Relaxed crystal structures

KTiNbO5 (P21/m), relaxed in r2SCAN:
{"group": "P2_1/m", "cell": {"a": 6.388, "b": 3.819, "c": 9.804, "beta": 88.21}, "sites": [["K", "2e", 0.6861, 0.75, 0.3502], ["Nb", "2e", 0.2582, 0.25, 0.2086], ["Ti", "2e", 0.8143, 0.25, 0.0604], ["O", "2e", 0.3357, 0.25, 0.3805], ["O", "2e", 0.1453, 0.25, 0.9818], ["O", "2e", -0.0488, 0.25, 0.2276], ["O", "2e", 0.5574, 0.25, 0.1324], ["O", "2e", 0.7452, 0.25, 0.8487]]}

NbVO5 (P-1), relaxed in r2SCAN:
{"group": "P-1", "cell": {"a": 6.407, "b": 5.464, "c": 5.463, "alpha": 84.96, "beta": 78.25, "gamma": 100.58}, "sites": [["Nb", "2i", 0.211, 0.2233, 0.8654], ["V", "2i", 0.201, 0.7179, 0.3721], ["O", "2i", 0.2151, 0.4388, 0.0796], ["O", "2i", 0.1883, 0.9149, 0.5731], ["O", "2i", 0.1315, 0.9028, 0.1005], ["O", "2i", 0.1364, 0.4173, 0.5851], ["O", "2i", 0.5161, 0.2399, 0.7336]]}

NbMoO5 (P-1), relaxed in r2SCAN:
{"group": "P-1", "cell": {"a": 6.619, "b": 5.484, "c": 5.519, "alpha": 91.05, "beta": 75.69, "gamma": 103.16}, "sites": [["Nb", "2i", 0.2292, 0.1898, 0.8582], ["Mo", "2i", 0.1563, 0.6724, 0.3605], ["O", "2i", 0.1977, 0.4343, 0.0917], ["O", "2i", 0.1789, 0.9029, 0.5799], ["O", "2i", 0.1338, 0.9066, 0.0911], ["O", "2i", 0.16, 0.3952, 0.5943], ["O", "2i", 0.5145, 0.2369, 0.7521]]}

NbMoO5 (P-1), relaxed in r2SCAN:
{"group": "P-1", "cell": {"a": 6.556, "b": 5.552, "c": 5.561, "alpha": 87.97, "beta": 77.71, "gamma": 100.67}, "sites": [["Nb", "2i", 0.2127, 0.218, 0.8699], ["Mo", "2i", 0.1914, 0.7117, 0.3627], ["O", "2i", 0.2015, 0.4378, 0.0937], ["O", "2i", 0.198, 0.9232, 0.5781], ["O", "2i", 0.1343, 0.9109, 0.0912], ["O", "2i", 0.1309, 0.4055, 0.5971], ["O", "2i", 0.5027, 0.2497, 0.7506]]}

NbReO6 (P21/m), relaxed in r2SCAN:
{"group": "P2_1/m", "cell": {"a": 7.11, "b": 5.737, "c": 5.958, "beta": 106.56}, "sites": [["Nb", "2e", 0.9011, 0.25, 0.1458], ["Re", "2e", 0.6205, 0.75, 0.3321], ["O", "2a", 0, 0, 0], ["O", "4f", 0.7095, 0.4905, 0.2439], ["O", "2e", 0.0653, 0.25, 0.4273], ["O", "2e", 0.378, 0.75, 0.1597], ["O", "2e", 0.5883, 0.75, 0.6046]]}

NbReO6 (C2/m), no spin, relaxed in r2SCAN:
{"group": "C2/m", "cell": {"a": 14.728, "b": 5.72, "c": 7.265, "beta": 121.74}, "sites": [["Nb", "4i", 0.3155, 0, 0.94], ["Re", "4i", 0.3916, 0.5, 0.6909], ["O", "4e", 0.25, 0.25, 0], ["O", "8j", 0.3414, 0.2471, 0.7416], ["O", "4i", 0.4437, 0, 0.1565], ["O", "4i", 0.3514, 0.5, 0.4219], ["O", "4i", 0.527, 0.5, 0.8402]]}

NbReO6 (C2/m), relaxed in r2SCAN:
{"group": "C2/m", "cell": {"a": 14.728, "b": 5.72, "c": 7.265, "beta": 121.74}, "sites": [["Nb", "4i", 0.3155, 0, 0.94], ["Re", "4i", 0.3916, 0.5, 0.6909], ["O", "4e", 0.25, 0.25, 0], ["O", "8j", 0.3414, 0.2471, 0.7416], ["O", "4i", 0.4437, 0, 0.1565], ["O", "4i", 0.3514, 0.5, 0.4219], ["O", "4i", 0.527, 0.5, 0.8402]]}
